Relaxed structures: amorphous SiO2/HfO2 with an oxide layer of 75% Cs and 25% Y

Each slab has the added oxide between SiO2 below and HfO2 above. Learned potentials melted, quenched and relaxed it. DFT then relaxed only its middle, for up to 12 steps.

A slab (Cs6Hf24O102Si24Y2), relaxed in r2SCAN:
158
Lattice="10.5 0 0 0 10.5 0 0 0 30" pbc="T T F"
O 0.125 0.099 5.157
O 0.422 7.996 5.214
O 2.744 9.601 5.364
O 8.546 9.056 5.46
O 8.246 1.367 5.581
Si 1.164 9.407 5.622
O 8.871 6.288 5.724
O 7.656 3.997 5.765
Si 9.131 0.048 5.863
Si 9.46 7.758 5.944
O 4.395 0.877 6.313
O 6.388 6.367 6.301
O 4.925 8.612 6.378
Si 7.702 5.45 6.5
Si 3.871 9.848 6.548
Si 7.792 2.586 6.571
O 3.899 6.18 7.021
O 3.931 3.467 7.125
Si 5.206 7.167 7.061
O 6.352 2.299 7.224
O 1.158 9.436 7.234
Si 4.771 2.083 7.356
O 9.299 10.493 7.493
O 9.624 7.905 7.58
O 8.867 2.793 7.782
Si 3.706 4.853 7.957
Si 10.282 9.322 8.04
O 7.91 5.144 8.105
O 3.472 9.816 8.136
O 5.641 7.363 8.626
O 2.251 5.004 8.655
O 4.45 1.598 8.87
Si 8.786 3.986 8.893
O 10.173 4.775 9.065
O 4.835 4.97 9.187
Si 4.059 0.127 9.456
O 0.117 9.03 9.571
Si 1.103 4.801 9.765
Si 5.38 6.381 9.858
O 8.288 9.909 10.132
O 5.491 10.154 10.107
O 8.13 3.375 10.226
O 1.196 3.374 10.538
O 2.918 0.286 10.612
O 6.727 6.399 10.772
O 4.185 6.951 10.803
Si 9.77 9.678 10.77
O 1.197 5.951 10.907
Si 6.9 10.181 10.948
O 0.216 0.465 11.053
O 7.243 1.151 11.594
Si 1.703 0.424 11.721
Si 8.01 2.693 11.739
Cs 4.478 3.274 11.921
Si 0.668 3.013 12.049
O 6.754 8.878 11.951
O 9.651 8.811 12.091
O 9.616 2.601 12.196
Si 6.851 7.245 12.179
Si 4.075 7.167 12.418
O 1.74 1.872 12.478
Si 1.341 5.844 12.529
O 7.14 3.459 12.771
O 3.939 8.695 12.823
O 2.899 6.152 12.912
O 1.717 9.813 12.86
O 1.021 4.309 12.972
O 5.537 6.718 13.018
O 8.178 6.918 13.017
O 0.301 6.784 13.277
Si 9.531 7.807 13.357
Si 2.918 9.403 13.938
O 3.584 0.199 14.594
Cs 6.425 1.134 14.796
O 9.481 8.459 14.79
O 2.446 8.264 14.929
Cs 5.682 7.919 15.948
Cs 9.868 1.28 16.14
Cs 8.857 4.94 16.058
Cs 3.524 4.781 16.227
Y 0.685 8.15 16.268
Y 3.223 0.678 16.815
O 6.588 2.992 16.795
O 0.997 6.196 16.898
O 1.979 2.489 17.042
O 1.455 9.993 17.021
O 5.328 10.273 17.333
O 10.227 8.264 18.466
O 4.83 7.247 18.57
O 7.878 1.049 18.664
Hf 6.716 2.909 18.69
O 10.485 4.322 18.678
O 0.087 1.094 18.823
O 2.495 4.632 18.837
O 7.8 4.744 18.788
O 2.258 7.988 18.844
O 2.641 0.839 18.927
Hf 1.113 6.195 18.882
O 7.376 8.116 18.85
Hf 1.358 2.777 18.964
Hf 6.445 10.065 18.976
Hf 1.132 9.763 19.122
O 5.291 4.345 19.188
Hf 6.347 6.213 19.398
O 5.426 1.523 19.507
Hf 3.762 7.901 20.233
Hf 8.978 8.118 20.22
Hf 9.161 1.102 20.344
Hf 9.195 4.484 20.323
O 10.159 6.354 20.296
O 4.957 9.584 20.26
Hf 3.736 4.672 20.406
Hf 3.855 0.824 20.457
O 10.378 2.797 20.65
O 10.207 9.763 20.576
O 2.796 2.775 20.694
O 7.796 2.833 20.703
O 2.431 6.266 20.775
O 2.468 9.705 20.821
O 7.709 9.893 20.773
O 5.002 6.301 20.883
O 7.736 6.367 20.86
O 3.648 1.042 22.464
O 8.9 1.044 22.476
O 3.648 4.549 22.469
O 8.899 4.546 22.477
O 3.647 8.042 22.466
O 8.9 8.04 22.476
O 1.121 1.042 22.662
O 6.372 1.043 22.666
O 1.118 4.546 22.657
O 6.373 4.544 22.666
O 1.118 8.04 22.663
O 6.372 8.044 22.669
Hf 2.237 2.795 22.944
Hf 2.238 6.293 22.949
Hf 2.236 9.791 22.946
Hf 7.49 2.793 22.957
Hf 7.49 6.295 22.96
Hf 7.488 9.794 22.958
Hf 4.898 1.042 24.051
Hf 10.155 1.042 24.057
Hf 4.902 4.544 24.054
Hf 10.156 4.543 24.058
Hf 4.897 8.043 24.055
Hf 10.153 8.041 24.061
O 3.605 2.794 24.418
O 8.86 2.793 24.431
O 3.604 6.302 24.427
O 8.857 6.299 24.437
O 3.605 9.795 24.419
O 8.861 9.795 24.43
O 0.803 2.796 24.473
O 6.046 2.793 24.478
O 0.802 6.288 24.48
O 6.046 6.292 24.482
O 0.803 9.79 24.479
O 6.047 9.794 24.482

A slab (Cs6Hf24O102Si24Y2), relaxed in r2SCAN:
158
Lattice="10.5 0 0 0 10.5 0 0 0 30" pbc="T T F"
O 7.008 1.477 5.239
O 7.602 4.289 5.272
O 7.91 9.407 5.324
O 3.692 1.853 5.439
O 3.615 4.779 5.54
O 8.846 6.849 5.497
O 2.352 7.379 5.615
O 5.194 10.15 5.643
O 0.074 8.82 5.848
O 2.514 9.981 5.941
Si 6.789 10.482 5.883
Si 7.038 2.917 6.009
Si 7.943 5.652 6.144
Si 9.007 8.393 6.05
Si 3.836 0.393 6.193
Si 3.943 3.288 6.194
Si 1.629 8.667 6.335
Si 2.973 6.073 6.362
O 5.534 3.272 6.55
O 6.534 6.389 6.457
O 1.665 5.462 7.113
O 8.116 2.613 7.175
O 2.869 3.189 7.423
O 4.109 6.675 7.368
O 8.678 5.124 7.508
O 6.96 10.434 7.504
O 8.649 8.45 7.649
O 0.127 3.354 7.727
O 3.984 0.674 7.799
Si 5.672 6.67 7.788
Si 1.584 4.051 7.891
Si 9.042 3.619 8.023
O 1.655 8.47 7.962
Si 7.398 9.168 8.424
O 6.181 8.06 8.484
O 5.913 5.393 8.756
Si 3.615 0.588 9.342
O 1.799 4.24 9.47
Si 1.635 8.85 9.512
O 8.784 3.464 9.597
O 2.182 10.38 9.629
O 7.816 9.83 9.849
O 3.636 2.108 9.856
O 0.162 8.698 10.154
O 4.744 10.314 10.22
O 2.628 7.844 10.279
Si 5.725 5.305 10.389
O 4.311 6 10.765
O 5.472 3.76 10.858
Si 9.147 3.108 11.132
Si 1.598 4.113 11.052
O 6.983 6.007 11.106
Si 4.217 2.792 11.194
Si 2.959 6.656 11.316
Si 7.995 10.498 11.334
O 8.538 1.577 11.381
O 0.289 3.189 11.363
O 1.666 5.67 11.517
Si 10.19 8.417 11.69
Si 4.951 0.057 11.819
O 2.897 3.491 11.834
O 9.44 6.975 11.798
O 8.626 4.3 12.088
O 9.125 9.603 12.099
O 6.543 10.283 12.091
O 4.726 1.629 12.195
Si 8.187 5.919 12.261
O 1.053 8.7 12.599
O 3.779 9.752 12.614
O 3.242 7.256 12.788
Si 2.615 8.698 13.234
O 7.75 6.263 13.717
Cs 10.426 1.355 14.491
Cs 5.863 8.365 14.808
O 2.575 8.885 14.784
O 7.944 0.701 15.404
Cs 9.484 8.308 15.398
Cs 2.943 4.66 15.613
Cs 3.374 1.091 15.985
Cs 7.778 4.532 16.113
O 0.772 2.939 16.661
O 4.357 6.843 16.737
O 1.006 6.427 16.917
Y 2.502 8.058 16.892
O 0.948 9.903 16.982
Hf 7.283 0.96 17.142
O 5.881 2.529 17.212
O 5.73 10.132 17.231
O 8.551 2.341 18.244
Hf 0.015 2.946 18.379
O 8.577 10.374 18.36
O 9.358 7.958 18.58
O 4.158 4.56 18.75
O 9.617 4.763 18.688
Hf 0.206 6.463 18.714
Y 5.19 6.634 18.737
O 3.811 8.471 18.722
Hf 0.082 9.776 18.709
O 1.351 8.152 18.83
O 3.695 1.167 18.864
Hf 5.197 2.795 19.059
Hf 5.12 10.029 19.138
O 7.273 6.243 19.329
O 0.267 1.198 19.378
O 6.432 1.055 19.626
O 1.632 3.241 19.721
O 6.303 8.568 19.751
O 6.588 3.705 20.046
Hf 8.425 1.177 20.076
O 1.581 6.14 20.156
Hf 8.122 8.02 20.21
Hf 8.234 4.693 20.282
Hf 2.332 1.287 20.35
Hf 2.922 4.679 20.355
Hf 2.651 8.232 20.379
O 1.496 9.934 20.42
O 4.054 6.497 20.748
O 3.922 2.848 20.841
O 9.252 2.925 20.792
O 9.33 6.436 20.833
O 9.126 9.834 20.763
O 3.97 9.908 20.869
O 2.813 1.175 22.448
O 8.063 1.158 22.447
O 2.814 4.669 22.441
O 8.063 4.659 22.442
O 2.813 8.177 22.444
O 8.063 8.161 22.445
O 0.092 1.168 22.643
O 5.343 1.166 22.64
O 0.092 4.666 22.643
O 5.342 4.666 22.637
O 0.09 8.171 22.644
O 5.342 8.169 22.639
Hf 4.227 2.917 22.926
Hf 9.478 2.915 22.929
Hf 4.23 6.418 22.923
Hf 9.48 6.415 22.928
Hf 4.226 9.918 22.93
Hf 9.476 9.918 22.932
Hf 1.563 1.171 24.034
Hf 6.812 1.161 24.032
Hf 1.568 4.668 24.029
Hf 6.815 4.661 24.027
Hf 1.565 8.171 24.031
Hf 6.813 8.162 24.03
O 2.861 2.924 24.403
O 8.107 2.91 24.4
O 2.864 6.421 24.395
O 8.112 6.405 24.4
O 2.858 9.922 24.405
O 8.107 9.906 24.406
O 0.417 2.92 24.459
O 5.666 2.914 24.454
O 0.423 6.42 24.454
O 5.67 6.415 24.451
O 0.416 9.923 24.46
O 5.665 9.914 24.458

A slab (Cs6Hf24O102Si24Y2), relaxed in r2SCAN:
158
Lattice="10.5 0 0 0 10.5 0 0 0 30" pbc="T T F"
O 0.666 5.363 5.119
O 9.705 2.914 5.2
O 2.442 7.147 5.488
O 10.183 0.298 5.627
O 4.953 0.424 5.559
O 7.594 1.298 5.638
O 0.193 8.203 5.725
O 2.316 9.972 5.725
Si 10.303 4.247 5.934
Si 0.956 6.766 5.942
Si 9.18 1.547 5.977
O 4.221 5.457 5.967
O 5.508 2.968 6.094
Si 6.073 1.426 6.241
O 6.653 5.391 6.232
O 4.506 8.368 6.187
Si 0.749 9.684 6.191
Si 3.874 9.891 6.262
O 9.153 5.271 6.393
Si 3.725 6.947 6.424
Si 5.353 4.503 6.611
Si 7.882 5.614 7.237
O 0.578 3.699 7.255
O 0.909 6.389 7.541
O 9.308 1.839 7.576
O 6.154 0.969 7.807
O 0.769 9.697 7.824
O 3.804 10.355 7.826
O 7.91 7.113 7.888
O 3.369 6.848 8.02
O 5.13 4.514 8.232
Si 10.492 2.656 8.351
O 7.689 4.542 8.459
O 1.204 1.643 8.729
Si 2.011 6.292 8.727
Si 4.909 0.551 8.776
Si 0.895 0.083 9.171
Si 6.327 4.77 9.3
O 4.343 1.946 9.438
O 2.219 4.831 9.417
Si 7.691 7.177 9.534
O 9.859 3.348 9.641
O 6.301 6.293 9.839
O 1.463 7.23 9.937
O 9.999 10.423 9.901
O 7.56 8.666 10.017
O 2.083 10.166 10.216
O 5.42 10.296 10.15
O 8.862 6.354 10.279
O 6.256 3.613 10.416
Si 4.895 2.795 10.71
Y 8.15 10.488 10.716
Si 2.365 4.412 10.988
Si 10.2 3.259 11.22
O 3.836 3.84 11.277
O 1.319 3.251 11.379
Si 1.344 7.072 11.557
O 9.572 1.852 11.733
Si 5.136 0.165 11.755
Si 2.144 9.918 11.821
O 5.34 1.767 11.881
O 2.211 5.731 11.915
Si 9.047 6.048 11.894
O 9.597 4.495 11.991
O 10.387 6.977 12.194
O 2.088 8.348 12.2
O 3.68 10.282 12.282
O 6.4 10.03 12.528
O 1.02 0.23 12.624
O 7.81 6.187 12.812
O 8.865 10.286 12.882
Si 10.096 0.944 13.06
Cs 5.317 7.058 13.275
Si 7.509 9.976 13.868
O 10.078 1.795 14.336
O 7.449 8.606 14.599
Cs 7.68 3.442 14.695
O 7.283 0.622 14.963
Cs 4.674 1.386 16.512
Cs 8.389 6.354 16.5
Cs 1.005 0.982 16.585
Hf 7.641 9.817 16.72
Cs 3.972 5.864 16.858
O 9.401 9.117 16.902
O 2.734 3.272 17.238
O 6.237 8.617 17.211
O 6.182 3.952 17.352
O 7.571 10.488 18.595
O 8.795 5.191 18.963
O 4.589 2.181 19.134
Hf 2.705 3.294 19.131
O 1.224 7.505 19.117
Y 9.907 8.839 19.068
O 4.374 10.024 19.098
O 1.343 10.091 19.065
O 0.821 2.229 19.163
Hf 6.163 3.534 19.223
O 4.517 7.508 19.211
O 7.94 7.75 19.194
O 8.058 2.6 19.317
Hf 6.187 8.826 19.321
O 1.26 4.704 19.594
O 4.112 4.714 19.592
Hf 2.81 8.815 19.679
Hf 9.868 3.682 19.758
O 6.465 5.102 20.489
Hf 7.955 1.017 20.62
Hf 8.154 6.271 20.592
O 9.657 10.38 20.565
Hf 0.996 0.863 20.683
Hf 4.537 0.884 20.712
Hf 4.726 6.219 20.737
Hf 0.917 6.299 20.731
O 6.314 10.245 20.815
O 2.753 2.197 21.062
O 6.281 7.546 21.141
O 9.837 7.567 21.083
O 6.215 2.258 21.156
O 9.786 2.264 21.241
O 9.779 5.022 21.241
O 2.804 7.246 21.166
O 2.784 10.119 21.164
O 1.03 1.086 22.832
O 4.533 1.084 22.828
O 8.032 1.088 22.827
O 1.039 6.337 22.814
O 4.533 6.335 22.825
O 8.032 6.337 22.818
O 1.038 3.612 23.017
O 4.536 3.611 23.017
O 8.036 3.615 23.015
O 1.037 8.867 23.011
O 4.538 8.863 23.024
O 8.035 8.865 23.018
Hf 2.787 2.496 23.311
Hf 6.286 2.498 23.306
Hf 9.785 2.5 23.312
Hf 2.785 7.749 23.303
Hf 6.286 7.749 23.308
Hf 9.786 7.752 23.297
Hf 1.039 5.088 24.401
Hf 4.537 5.082 24.408
Hf 8.037 5.087 24.403
Hf 1.035 10.331 24.412
Hf 4.537 10.335 24.413
Hf 8.036 10.336 24.411
O 2.785 1.128 24.787
O 6.284 1.129 24.782
O 9.779 1.132 24.789
O 2.788 3.938 24.833
O 6.287 3.936 24.831
O 9.788 3.943 24.831
O 2.78 6.38 24.778
O 6.289 6.377 24.78
O 9.787 6.383 24.768
O 2.782 9.186 24.832
O 6.289 9.186 24.839
O 9.788 9.188 24.828

A slab (Cs6Hf24O102Si24Y2), relaxed in r2SCAN:
158
Lattice="10.5 0 0 0 10.5 0 0 0 30" pbc="T T F"
O 9.567 7.525 5.037
O 6.724 8.22 5.015
O 1.742 6.793 5.492
O 4.538 7.1 5.536
Si 8.147 7.855 5.804
Si 0.199 6.823 6.015
Si 5.357 8.448 5.954
O 7.968 3.675 6.185
O 10.166 5.298 6.264
Si 3.17 6.574 6.265
O 4.016 9.436 6.296
O 6.979 1.038 6.477
O 5.403 3.307 6.465
O 3.407 5.007 6.516
O 7.877 6.436 6.649
O 8.493 9.266 6.587
Si 6.842 2.643 6.813
Si 8.683 5.002 6.871
O 6.141 8.973 7.311
Si 7.304 10.127 7.298
Si 4.506 4.257 7.432
O 0.11 7.643 7.417
O 3.148 7.397 7.669
Si 3.329 9.028 7.744
O 1.824 9.548 7.994
O 5.345 5.358 8.345
O 6.963 2.756 8.423
O 3.683 3.305 8.443
O 8.854 4.557 8.444
Si 0.592 8.653 8.581
O 7.638 0.006 8.825
O 9.391 1.949 9.07
O 4.172 9.455 9.06
O 10.077 9.801 9.064
Si 8.356 3.226 9.24
Si 9.043 0.419 9.524
O 0.903 7.729 9.85
Si 3.184 3.678 9.956
O 1.92 4.687 10.018
Si 5.339 5.706 9.954
O 4.375 6.981 10.1
Si 4.205 8.537 10.427
O 4.529 4.434 10.629
Cs 5.548 1.451 10.744
O 6.751 6.095 10.68
O 2.761 2.341 10.774
O 8.024 3.433 10.781
O 8.742 0.288 11.079
O 2.847 8.66 11.292
O 5.418 9.07 11.305
O 10.161 4.395 11.404
Si 1.436 7.871 11.359
Si 1.19 4.858 11.487
O 1.461 6.386 11.985
Si 7.538 6.457 12.112
O 8.877 7.417 12.144
Si 8.866 3.699 12.32
Si 2.437 2.395 12.444
O 0.554 8.747 12.363
Si 8.239 0.528 12.595
O 2.118 4.037 12.555
O 8.171 2.12 12.809
O 7.87 5.01 12.779
O 1.002 1.713 12.866
Si 5.858 8.953 12.888
O 6.793 10.33 12.905
O 6.529 7.411 12.977
O 3.739 1.943 13.19
Si 9.685 8.427 13.191
O 9.126 9.955 13.443
O 9.863 3.637 13.706
Cs 4.783 4.448 13.975
O 4.815 9.019 14.031
Si 0.253 2.366 14.255
Cs 2.351 9.958 14.637
O 9.888 8.008 14.716
O 9.823 1.339 15.045
O 1.518 2.783 15.172
Cs 1.11 5.749 15.324
Cs 5.648 1.095 15.73
Y 9.495 9.964 15.999
Cs 5.795 7.475 16.257
O 3.985 9.717 17.027
O 7.626 9.739 17.025
O 0.58 0.114 17.301
Y 1.703 2.438 17.291
O 3.532 3.759 17.524
O 0.329 4.06 17.493
O 5.74 8.467 18.882
Hf 3.983 9.77 18.876
O 5.744 0.572 19.025
O 2.45 0.925 19.001
O 2.205 6.079 19.02
O 9.132 6.111 19.022
O 9.406 8.778 18.953
Hf 7.47 9.752 18.989
O 9.037 0.783 19.064
O 5.746 5.563 19.1
O 2.11 8.807 19.051
Hf 3.743 4.673 19.23
Hf 0.412 4.945 19.202
Hf 0.503 10.057 19.215
Hf 7.64 4.835 19.575
O 1.832 3.585 19.759
O 7.141 2.976 20.067
O 9.475 3.76 20.06
O 4.23 3.085 20.395
Hf 9.01 1.914 20.625
Hf 5.643 7.276 20.55
Hf 2.214 7.441 20.618
Hf 9.334 7.513 20.622
Hf 5.69 1.695 20.656
Hf 2.437 1.946 20.691
O 4.003 8.431 20.701
O 7.479 8.371 20.661
O 0.478 1.014 20.916
O 0.485 8.639 20.948
O 3.931 5.928 21.07
O 0.45 6.056 21.076
O 3.967 0.634 21.166
O 7.442 0.643 21.165
O 7.457 5.863 21.159
O 2.206 1.874 22.78
O 5.718 1.875 22.777
O 9.211 1.881 22.778
O 2.215 7.123 22.773
O 5.71 7.126 22.775
O 9.21 7.129 22.772
O 2.212 4.594 22.969
O 5.711 4.596 22.965
O 9.211 4.601 22.973
O 2.209 9.846 22.97
O 5.71 9.848 22.974
O 9.21 9.851 22.969
Hf 0.46 0.466 23.262
Hf 3.96 0.46 23.261
Hf 7.46 0.466 23.262
Hf 0.462 5.713 23.255
Hf 3.961 5.712 23.256
Hf 7.46 5.715 23.255
Hf 2.21 3.127 24.363
Hf 5.712 3.129 24.36
Hf 9.211 3.128 24.364
Hf 2.209 8.374 24.358
Hf 5.71 8.375 24.361
Hf 9.209 8.379 24.357
O 0.458 1.833 24.738
O 3.963 1.832 24.73
O 7.465 1.834 24.738
O 0.463 7.082 24.727
O 3.961 7.08 24.731
O 7.459 7.083 24.73
O 0.462 4.276 24.787
O 3.961 4.274 24.786
O 7.458 4.277 24.784
O 0.458 9.524 24.786
O 3.957 9.522 24.789
O 7.46 9.524 24.787

A slab (Cs6Hf24O102Si24Y2), relaxed in r2SCAN:
158
Lattice="10.5 0 0 0 10.5 0 0 0 30" pbc="T T F"
O 8.241 4.316 5.117
O 5.349 4.508 5.249
O 0.232 5.026 5.236
O 10.277 2.437 5.638
O 2.716 5.594 5.65
O 0.695 7.567 5.706
Si 9.689 3.949 5.822
Si 6.854 4.629 5.931
O 0.072 10.287 5.885
O 8.18 1.117 6.078
Si 1.188 6.043 6.053
O 2.595 9.152 6.065
Si 3.985 4.705 6.175
O 5.634 1.477 6.298
Si 9.772 1.103 6.436
O 3.477 3.138 6.413
O 6.851 6.189 6.441
Si 0.996 9.025 6.373
O 5.046 8.304 6.878
Si 7.044 1.832 6.993
Si 4.295 1.884 7.11
O 6.988 3.467 7.083
Si 3.743 9.258 7.214
O 3.729 0.395 7.428
O 9.613 4.097 7.449
O 4.532 5.652 7.425
Si 5.669 6.847 7.38
O 0.929 5.877 7.664
O 0.747 9.041 7.983
O 9.845 1.242 8.088
O 7.288 1.22 8.489
O 4.702 2.615 8.495
Si 10.188 5.199 8.488
O 3.22 8.6 8.607
O 8.946 6.193 8.772
O 6.398 7.083 8.805
Si 1.775 9.215 9.233
Si 8.687 1.329 9.277
O 1.893 0.334 9.484
Si 7.711 6.637 9.688
O 0.457 4.515 9.751
O 8.475 2.779 10.038
Si 4.381 2.92 10.039
O 3.187 4.04 10.165
O 8.765 0.051 10.255
O 7.403 5.314 10.581
O 8.039 7.943 10.566
O 1.492 8.495 10.607
O 5.814 3.328 10.656
O 3.835 1.586 10.809
Si 1.642 4.023 10.767
Si 2.279 1.06 10.878
Si 7.386 3.689 10.862
O 1.397 2.426 11.114
Cs 4.578 8.09 11.247
Si 8.561 9.311 11.323
O 10.027 9.069 11.983
O 2.159 10.443 12.033
O 1.525 4.952 12.057
Si 1.176 9.024 12.343
O 7.702 3.532 12.405
O 7.632 9.597 12.59
O 1.827 7.565 12.784
Si 2.129 6.022 13.194
O 9.371 1.593 13.253
O 3.665 5.804 13.454
Si 8.572 2.909 13.65
Cs 6.556 5.87 13.843
O 0.884 9.585 13.91
O 9.632 4.109 14.048
Y 9.36 10.105 14.078
Cs 1.571 2.044 14.534
O 1.21 5.683 14.529
O 7.542 2.787 14.878
Si 10.294 5.139 15.136
Cs 5.641 10.2 15.216
O 9.245 6.337 15.447
O 8.853 9.201 16.149
O 9.773 1.094 16.25
Cs 3.743 4.799 16.257
O 0.108 4.271 16.473
Cs 1.347 8.248 16.748
Y 8.494 3.007 16.837
O 6.471 7.851 16.825
Si 8.899 0.02 17.049
Hf 8.138 6.778 17.098
O 7.208 5.031 17.159
O 7.468 0.794 17.258
O 2.163 6.025 18.343
O 9.761 6.141 18.385
O 9.695 10.261 18.437
O 2.023 2.921 18.524
O 4.768 10.013 18.492
O 2.085 10.34 18.462
O 7.277 2.899 18.71
O 9.911 2.886 18.653
O 4.841 2.971 18.671
O 4.838 6.317 18.654
Hf 5.793 8.217 18.731
Hf 0.843 4.658 18.77
Hf 0.93 1.28 19.021
Hf 6.085 4.639 19.033
Hf 6.161 1.088 19.107
O 7.43 7.016 19.099
O 7.123 9.628 19.364
Hf 3.305 6.428 20.084
Hf 3.315 9.927 20.072
Hf 3.427 2.973 20.189
Hf 8.934 6.364 20.229
O 2.372 8.175 20.156
Hf 8.681 2.96 20.254
Hf 8.825 10.017 20.274
O 2.254 4.641 20.415
O 7.59 4.734 20.382
O 7.593 1.239 20.522
O 4.831 1.167 20.632
O 2.282 1.256 20.555
O 10.134 4.679 20.602
O 4.867 8.188 20.589
O 10.106 1.169 20.66
O 4.824 4.639 20.671
O 9.708 8.209 20.654
O 3.645 2.941 22.329
O 8.895 2.935 22.33
O 3.644 6.436 22.329
O 8.894 6.438 22.329
O 3.643 9.935 22.328
O 8.893 9.937 22.331
O 0.925 2.936 22.526
O 6.173 2.936 22.527
O 0.923 6.432 22.526
O 6.173 6.438 22.525
O 0.921 9.935 22.526
O 6.174 9.937 22.526
Hf 5.061 1.186 22.81
Hf 10.31 1.186 22.812
Hf 5.059 4.687 22.813
Hf 10.309 4.684 22.813
Hf 5.059 8.187 22.811
Hf 10.309 8.183 22.812
Hf 2.397 2.935 23.916
Hf 7.647 2.936 23.916
Hf 2.397 6.433 23.916
Hf 7.645 6.436 23.915
Hf 2.396 9.934 23.913
Hf 7.647 9.936 23.917
O 1.252 1.186 24.339
O 3.693 1.187 24.281
O 6.501 1.186 24.341
O 8.944 1.189 24.288
O 1.25 4.684 24.342
O 3.693 4.689 24.288
O 6.5 4.688 24.34
O 8.941 4.687 24.284
O 1.252 8.184 24.336
O 3.694 8.186 24.286
O 6.502 8.188 24.339
O 8.944 8.186 24.288

A slab (Cs6Hf24O102Si24Y2), relaxed in r2SCAN:
158
Lattice="10.5 0 0 0 10.5 0 0 0 30" pbc="T T F"
O 6.974 1.133 5.148
O 4.211 0.313 5.328
O 9.504 0.503 5.338
O 8.792 3.213 5.338
O 1.548 0.157 5.372
Si 8.408 1.641 5.736
O 10.424 8.464 5.865
Si 5.689 0.572 5.998
Si 2.854 0.858 6.044
O 9.564 5.928 5.986
Si 0.152 10.073 6.031
O 3.076 2.492 6.119
Si 8.686 4.574 6.283
O 7.142 5.053 6.264
O 6.045 9.573 6.493
Si 9.586 7.378 6.763
O 4.683 4.481 6.881
O 8.088 7.968 6.862
O 5.433 1.809 7.035
Si 4.251 2.934 7.181
Si 5.97 5.375 7.328
O 8.391 1.663 7.371
O 5.741 6.997 7.407
Si 6.633 8.383 7.405
O 2.651 0.529 7.654
O 0.504 2.255 7.709
O 0.215 10.229 7.667
O 9.149 4.119 7.777
Si 9.465 2.589 8.173
Si 1.196 0.878 8.288
O 10.138 7.206 8.296
O 3.826 2.789 8.72
O 6.43 4.784 8.764
O 6.766 9.087 8.848
O 2.961 5.178 9.57
O 9.5 2.177 9.752
Si 9.748 6.78 9.785
O 1.357 0.739 9.885
O 8.197 6.338 9.897
O 1.993 7.72 9.905
Si 3.401 3.659 9.992
Si 7.108 5.188 10.14
O 0.337 5.61 10.148
O 7.525 0.705 10.332
Si 1.876 6.119 10.276
Si 6.693 9.819 10.28
O 5.181 10.379 10.468
O 2.127 3.05 10.734
O 7.794 3.886 10.726
O 9.795 7.897 10.933
Si 8.875 1.289 10.983
O 4.608 3.691 11.05
Si 1.787 1.526 11.261
O 6.138 5.711 11.393
O 7.063 8.78 11.424
Si 2.272 8.074 11.505
O 9.659 10.459 11.452
O 3.715 8.674 11.723
O 3.193 0.832 11.772
Si 4.312 10.183 11.782
O 2.19 6.455 11.886
Si 10.066 9.048 12.07
O 8.657 2.221 12.332
Si 7.946 3.681 12.344
Si 5.301 4.499 12.254
O 1.198 8.998 12.273
O 0.863 1.673 12.507
Y 7.638 7.258 12.706
O 6.416 3.508 12.924
O 8.539 5.009 13.033
O 5.059 10.21 13.229
O 4.394 5.063 13.401
O 9.309 8.544 13.39
Cs 0.903 4.357 13.457
O 6.153 7.832 14.189
Si 5.135 9.094 14.45
Cs 2.462 0.927 14.649
O 3.695 8.399 14.741
Y 4.242 6.318 15.126
O 5.541 9.984 15.738
O 2.54 5.212 15.929
Cs 5.356 2.988 16.22
Cs 8.44 10.003 16.3
Cs 1.353 8.388 16.386
Cs 8.431 5.335 16.718
O 5.522 5.996 16.809
O 3.169 0.471 17.541
Hf 5.03 10.044 17.72
Hf 1.959 4.817 17.76
O 6.437 0.97 17.879
O 0.502 6.174 17.899
O 0.741 3.179 18.091
O 6.45 8.567 18.194
O 3.869 8.339 18.354
O 3.285 3.135 18.506
Hf 5.234 6.663 18.635
Hf 2.016 1.495 18.84
O 7.115 3.369 18.786
O 3.434 5.707 18.778
O 10.463 8.63 18.833
O 10.491 1.186 19.285
O 7.213 6.46 19.331
Hf 6.806 1.51 19.728
Hf 0.208 6.691 19.799
O 5.088 10.359 19.832
O 9.352 5.057 19.977
O 8.168 10.315 19.988
Hf 10.482 3.338 20.065
O 1.455 4.927 20.06
Hf 7.161 8.497 20.073
O 1.956 10.335 20.088
Hf 3.598 4.134 20.214
O 5.329 5.136 20.217
Hf 3.479 9.041 20.213
Hf 10.277 9.91 20.224
Hf 7.304 4.593 20.267
O 1.898 2.527 20.665
O 5.311 2.528 20.681
O 8.612 2.58 20.697
O 1.828 7.687 20.67
O 5.258 7.822 20.656
O 9.008 7.806 20.713
O 0.059 3.785 22.303
O 3.551 3.786 22.3
O 7.062 3.784 22.303
O 0.057 9.034 22.296
O 3.554 9.033 22.295
O 7.063 9.033 22.297
O 0.055 1.257 22.498
O 3.553 1.256 22.495
O 7.059 1.256 22.492
O 0.054 6.504 22.496
O 3.557 6.505 22.496
O 7.055 6.504 22.492
Hf 1.804 2.372 22.787
Hf 5.306 2.37 22.779
Hf 8.807 2.374 22.785
Hf 1.804 7.62 22.777
Hf 5.307 7.62 22.78
Hf 8.806 7.622 22.778
Hf 0.055 5.035 23.889
Hf 3.554 5.034 23.887
Hf 7.055 5.036 23.886
Hf 0.055 10.282 23.883
Hf 3.554 10.281 23.882
Hf 7.058 10.285 23.882
O 1.804 0.927 24.313
O 5.306 0.929 24.305
O 8.805 0.931 24.312
O 1.807 3.738 24.263
O 5.302 3.739 24.251
O 8.81 3.739 24.261
O 1.804 6.181 24.31
O 5.307 6.182 24.313
O 8.802 6.183 24.31
O 1.808 8.985 24.252
O 5.307 8.988 24.251
O 8.809 8.988 24.253
